Relaxed point defects in NdRuGe (P4/nmm)

Each is one defect in a periodic cell, named by the atoms that it adds and removes. Nearby atoms may have rearranged, and its site needn't be the most stable one. Unless it was free, the lattice is the bulk crystal's, which may come from another functional.

One interstitial N atom (Ge16NNd16Ru16), relaxed in r2SCAN with the lattice free:
49
Lattice="-8.597 0 -6.962 0 -8.597 6.962 -17.1941 17.194 -13.924" pbc="T T T"
Nd -22.547 11.819 -16.118
Ge -20.389 13.981 -15.269
Ru -22.569 9.663 -13.996
Ru -20.361 11.819 -14.012
Ru -18.282 9.664 -13.878
Ru -18.282 13.973 -13.878
Ge -18.289 7.484 -12.605
Ge -22.561 7.557 -12.605
Ge -18.303 11.819 -12.593
Nd -16.127 9.642 -11.756
Nd -20.433 9.671 -11.79
Nd -16.127 13.995 -11.756
Nd -18.093 3.222 -9.216
Nd -14.16 3.222 -9.216
Nd -18.274 7.513 -9.121
Nd -13.979 7.513 -9.121
Ge -11.865 5.384 -8.307
Ge -16.127 9.643 -8.319
Ge -11.792 9.656 -8.307
Ge -16.127 5.449 -8.115
Ru -9.684 1.066 -7.034
Ru -11.892 3.222 -7.05
Ru -9.684 5.377 -7.034
Ru -11.828 7.52 -6.975
Ru -13.971 1.067 -6.916
Ru -13.971 5.376 -6.916
Ru -16.127 7.584 -6.9
Ru -16.127 3.222 -6.835
Ge -9.757 3.222 -5.835
Ge -13.964 -1.113 -5.643
Ge -9.692 -1.04 -5.643
Ge -13.95 3.222 -5.631
Nd -11.82 1.074 -4.828
Nd -11.82 5.369 -4.828
Nd -7.53 1.255 -4.734
Nd -7.53 5.189 -4.734
N -7.53 3.222 -3.494
Nd -9.706 -5.375 -2.194
Nd -9.677 -1.069 -2.159
Nd -5.382 -1.069 -2.159
Ge -7.53 -3.199 -1.357
Ge -3.268 1.059 -1.345
Ge -7.53 0.995 -1.153
Ru -7.529 -5.375 -0.153
Ru -5.375 -3.22 -0.072
Ru -3.231 -1.077 -0.013
Ru -7.529 -1.141 0.062
Ge -5.302 -5.375 1.127
Nd -3.239 -3.228 2.134
